Relaxed crystal structures

In2GeTe6 (C2/c), relaxed in r2SCAN+rVV10:
{"group": "C2/c", "cell": {"a": 14.448, "b": 13.701, "c": 7.856, "beta": 119.39}, "sites": [["In", "8f", 0.2032, 0.1089, 0.453], ["Ge", "4e", 0, 0.3569, 0.25], ["Te", "8f", 0.082, 0.058, 0.6351], ["Te", "8f", 0.12, 0.4497, 0.5709], ["Te", "8f", 0.1386, 0.2649, 0.1845]]}

CuInTe2 (P41212), relaxed in r2SCAN+rVV10:
{"group": "P4_12_12", "cell": {"a": 7.544, "c": 8.818}, "sites": [["In", "4a", 0.1736, 0.1736, 0], ["Cu", "4a", 0.8285, 0.8285, 0], ["Te", "8b", 0.2968, 0.3286, 0.732]]}

CuInTe2 (P212121), relaxed in r2SCAN+rVV10:
{"group": "P2_12_12_1", "cell": {"a": 7.477, "b": 7.166, "c": 8.838}, "sites": [["In", "4a", 0.4732, 0.1195, 0.1227], ["Cu", "4a", 0.0352, 0.8821, 0.1191], ["Te", "4a", 0.6055, 0.2688, 0.8537], ["Te", "4a", 0.6361, 0.241, 0.3912]]}

Cd3GeTe4 (I-42m), relaxed in r2SCAN+rVV10:
{"group": "I-42m", "cell": {"a": 6.572, "c": 13.138}, "sites": [["Ge", "2a", 0, 0, 0], ["Cd", "2b", 0, 0, 0.5], ["Cd", "4d", 0, 0.5, 0.25], ["Te", "8i", 0.2544, 0.2544, 0.1268]]}

Cd3GeTe4 (P-43m), relaxed in r2SCAN:
{"group": "P-43m", "cell": {"a": 6.61}, "sites": [["Cd", "3c", 0, 0.5, 0.5], ["Ge", "1a", 0, 0, 0], ["Te", "4e", 0.2533, 0.2533, 0.2533]]}

Zn4GeTe5 (I-4), relaxed in r2SCAN+rVV10:
{"group": "I-4", "cell": {"a": 9.772, "c": 6.252}, "sites": [["Ge", "2a", 0, 0, 0], ["Zn", "8g", 0.3992, 0.1939, 1.0001], ["Te", "8g", 0.2125, 0.1073, 0.2731], ["Te", "2c", 0, 0.5, 0.25]]}

Zn4GeTe5 (Imm2), relaxed in r2SCAN+rVV10:
{"group": "Imm2", "cell": {"a": 4.3, "b": 22.557, "c": 6.142}, "sites": [["Ge", "2a", 0, 0, 0], ["Zn", "4d", 0, 0.2064, 0.9979], ["Zn", "4d", 0, 0.3938, 1.0054], ["Te", "2b", 0, 0.5, 0.8028], ["Te", "4d", 0, 0.1116, 0.7492], ["Te", "4d", 0, 0.3005, 0.7454]]}

Zn4GeTe5 (P3m1), relaxed in r2SCAN+rVV10:
{"group": "P3m1", "cell": {"a": 4.281, "c": 35.232}, "sites": [["Te", "1a", 0, 0, 0], ["Zn", "1b", "1/3", "2/3", 0.0278], ["Te", "1b", "1/3", "2/3", 0.1024], ["Zn", "1c", "2/3", "1/3", 0.1274], ["Te", "1c", "2/3", "1/3", 0.2022], ["Zn", "1a", 0, 0, 0.2273], ["Te", "1a", 0, 0, 0.3022], ["Zn", "1b", "1/3", "2/3", 0.3272], ["Te", "1b", "1/3", "2/3", 0.4021], ["Zn", "1c", "2/3", "1/3", 0.4272], ["Te", "1c", "2/3", "1/3", 0.502], ["Zn", "1a", 0, 0, 0.5271], ["Te", "1a", 0, 0, 0.6019], ["Zn", "1b", "1/3", "2/3", 0.627], ["Te", "1b", "1/3", "2/3", 0.7019], ["Zn", "1c", "2/3", "1/3", 0.7268], ["Te", "1c", "2/3", "1/3", 0.8017], ["Ge", "1a", 0, 0, 0.8414], ["Te", "1b", "1/3", "2/3", 0.8989], ["Ge", "1c", "2/3", "1/3", 0.9397]]}

ZnGeTe2 (P3m1), relaxed in r2SCAN+rVV10:
{"group": "P3m1", "cell": {"a": 4.249, "c": 14.218}, "sites": [["Te", "1a", 0, 0, 0], ["Zn", "1b", "1/3", "2/3", 0.0688], ["Te", "1b", "1/3", "2/3", 0.2545], ["Zn", "1c", "2/3", "1/3", 0.3162], ["Te", "1c", "2/3", "1/3", 0.5028], ["Ge", "1a", 0, 0, 0.6019], ["Te", "1b", "1/3", "2/3", 0.7464], ["Ge", "1c", "2/3", "1/3", 0.8479]]}
